Relaxed structures: Mg13Mn

Films of Mg13Mn were cut with (010), (100) or (110) faces. Each has the bulk's composition, and bare surfaces. The in-plane lattice was held at the bulk's, and all atoms relaxed.

Mg13Mn (C2/m), spin-polarized, not the ground state, relaxed in PBEsol (VASP):
{"group": "C2/m", "cell": {"a": 12.518, "b": 8.716, "c": 5.694, "beta": 101.46}, "sites": [["Mg", "2a", 0, 0, 0], ["Mg", "4i", 0.1119, 0.5, 0.913], ["Mg", "4i", 0.2156, 0, 0.368], ["Mg", "8j", 0.0776, 0.293, 0.3176], ["Mg", "8j", 0.1724, 0.1724, 0.8081], ["Mn", "2c", 0, 0, 0.5]]}

The (010) surface of Mg13Mn (C2/m), 8.7 Å film, spin-polarized, not the ground state, relaxed in r2SCAN (VASP):
28
Lattice="5.7335 0.0195 0 -2.4619 12.3659 0 0 0 20.9659" pbc="T T F"
Mg 2.033 1.293 6.779
Mg 1.239 11.093 6.779
Mg 0.379 3.921 7.018
Mg 2.893 8.465 7.018
Mg 4.899 1.32 7.903
Mg -1.627 11.066 7.903
Mg -1.231 6.183 8.341
Mg 3.057 3.633 8.416
Mg 0.215 8.752 8.416
Mn 1.636 6.193 8.491
Mg 1.514 0.965 9.945
Mg 1.758 11.42 9.945
Mg 0.322 4.108 10.009
Mg 2.95 8.277 10.009
Mg 4.181 2.094 10.957
Mg 2.989 5.237 11.021
Mg 0.283 7.148 11.021
Mg -0.909 10.291 10.957
Mn 2.867 0.01 12.475
Mg 1.446 2.569 12.55
Mg 1.826 9.816 12.55
Mg 0 0 12.625
Mg -0.396 4.883 13.063
Mg 3.668 7.503 13.063
Mg 4.124 2.282 13.948
Mg -0.852 10.103 13.948
Mg 2.47 4.91 14.187
Mg 0.802 7.476 14.187

The (010) surface of Mg13Mn (C2/m), 8.7 Å film, spin-polarized, not the ground state, relaxed in PBEsol (VASP):
28
Lattice="5.6941 -0.0002 0 -2.4871 12.2678 0 0 0 20.9659" pbc="T T F"
Mg 2.018 1.278 6.769
Mg 1.189 10.99 6.769
Mg 0.491 4.045 6.926
Mg 2.716 8.223 6.926
Mg 4.904 1.356 7.902
Mg -1.697 10.912 7.902
Mg -1.244 6.134 8.266
Mg 3.014 3.611 8.431
Mg 0.193 8.656 8.431
Mn 1.603 6.134 8.574
Mg 0.309 4.058 9.944
Mg 2.898 8.209 9.944
Mg 1.507 0.897 9.971
Mg 1.7 11.37 9.971
Mg 4.142 2.076 11.022
Mg 2.944 5.236 10.995
Mg 0.263 7.031 10.995
Mg -0.935 10.192 11.022
Mn 2.847 0 12.392
Mg 1.437 2.522 12.535
Mg 1.77 9.745 12.535
Mg 0 0 12.7
Mg -0.454 4.778 13.064
Mg 3.661 7.49 13.064
Mg 3.96 2.089 14.039
Mg -0.753 10.179 14.039
Mg 2.433 4.856 14.197
Mg 0.774 7.412 14.197

The (100) surface of Mg13Mn (C2/m), 12.3 Å film, spin-polarized, not the ground state, relaxed in r2SCAN (VASP):
28
Lattice="5.7335 0 0 0 8.7084 0 0 0 24.4233" pbc="T T F"
Mg 2.77 4.354 6.524
Mg 5.587 2.868 6.965
Mg 5.587 5.84 6.965
Mg 0.223 0 7.606
Mg 2.856 1.715 8.056
Mg 2.856 6.994 8.056
Mn 4.142 4.354 9.108
Mg 1.274 4.354 9.162
Mg 5.354 1.743 10.074
Mg 5.354 6.966 10.074
Mg 2.067 0 10.422
Mg 2.793 2.845 11.279
Mg 2.793 5.863 11.279
Mg 5.463 4.354 11.804
Mg 4.026 0 12.619
Mg 0.962 1.509 13.144
Mg 0.962 7.199 13.144
Mg 1.689 4.354 14.002
Mg 4.136 2.611 14.35
Mg 4.136 6.097 14.35
Mg 2.481 0 15.261
Mn 5.348 0 15.315
Mg 0.9 2.639 16.367
Mg 0.9 6.069 16.367
Mg 3.533 4.354 16.817
Mg 3.902 1.486 17.458
Mg 3.902 7.222 17.458
Mg 0.986 0 17.899

The (100) surface of Mg13Mn (C2/m), 12.3 Å film, spin-polarized, not the ground state, relaxed in PBEsol (VASP):
28
Lattice="5.6941 0 0 0 8.7163 0 0 0 24.4233" pbc="T T F"
Mg 2.726 4.358 6.604
Mg 5.531 2.875 7.033
Mg 5.531 5.841 7.033
Mg 0.219 0 7.607
Mg 2.832 1.731 8.118
Mg 2.832 6.985 8.118
Mn 4.098 4.358 9.126
Mg 1.251 4.358 9.204
Mg 5.311 1.777 10.069
Mg 5.311 6.939 10.069
Mg 2.019 0 10.462
Mg 2.777 2.846 11.269
Mg 2.777 5.871 11.269
Mg 5.391 4.358 11.812
Mg 4.033 0 12.611
Mg 0.953 1.512 13.154
Mg 0.953 7.204 13.154
Mg 1.711 4.358 13.961
Mg 4.113 2.581 14.355
Mg 4.113 6.135 14.355
Mg 2.479 0 15.219
Mn 5.326 0 15.297
Mg 0.898 2.627 16.306
Mg 0.898 6.089 16.306
Mg 3.511 4.358 16.817
Mg 3.893 1.483 17.391
Mg 3.893 7.233 17.391
Mg 1.004 0 17.819

The (110) surface of Mg13Mn (C2/m), 14.2 Å film, spin-polarized, not the ground state, relaxed in r2SCAN (VASP):
28
Lattice="5.7335 0.0159 0 -1.231 7.5622 0 0 0 25.6208" pbc="T T F"
Mg 0.659 1.343 6.331
Mg 1.454 4.328 6.735
Mg 4.349 5.936 6.721
Mg 4.204 2.95 7.608
Mg 1.601 7.316 7.637
Mg 5.446 0.212 9.191
Mg 1.585 2.463 9.2
Mn 2.904 5.128 9.212
Mg 0.036 5.162 9.314
Mg 4.231 2.944 10.758
Mg 1.681 7.431 10.796
Mg 1.564 4.19 11.718
Mg 4.113 5.806 11.948
Mg 0.443 1.157 12.025
Mg 0.83 6.508 13.596
Mg 2.893 1.874 13.673
Mg -0.291 3.474 13.903
Mg 5.326 0.249 14.825
Mg 2.776 4.736 14.863
Mg 1.238 2.503 16.307
Mn 4.103 2.552 16.409
Mg -0.312 5.201 16.421
Mg 1.561 7.468 16.43
Mg 5.406 0.364 17.984
Mg 2.802 4.73 18.013
Mg 2.658 1.744 18.899
Mg -0.181 3.337 18.886
Mg 0.614 6.321 19.29

The (110) surface of Mg13Mn (C2/m), 14.2 Å film, spin-polarized, not the ground state, relaxed in PBEsol (VASP):
28
Lattice="5.6941 -0.0002 0 -1.2436 7.5245 0 0 0 25.6208" pbc="T T F"
Mg 0.618 1.275 6.355
Mg 1.418 4.252 6.764
Mg 4.269 5.821 6.757
Mg 4.129 2.866 7.652
Mg 1.559 7.21 7.652
Mg 5.387 0.117 9.219
Mg 1.54 2.411 9.216
Mn 2.844 5.033 9.203
Mg -0.006 5.064 9.305
Mg 4.134 2.876 10.771
Mg 1.613 7.291 10.769
Mg 1.534 4.172 11.702
Mg 4.074 5.749 11.888
Mg 0.46 1.159 12.018
Mg 0.783 6.46 13.603
Mg 2.863 1.87 13.733
Mg -0.291 3.447 13.919
Mg 5.324 0.328 14.852
Mg 2.803 4.743 14.85
Mg 1.25 2.555 16.316
Mn 4.094 2.586 16.417
Mg -0.297 5.208 16.405
Mg 1.551 7.502 16.401
Mg 5.378 0.409 17.968
Mg 2.808 4.753 17.969
Mg 2.668 1.798 18.864
Mg -0.175 3.368 18.856
Mg 0.625 6.344 19.266
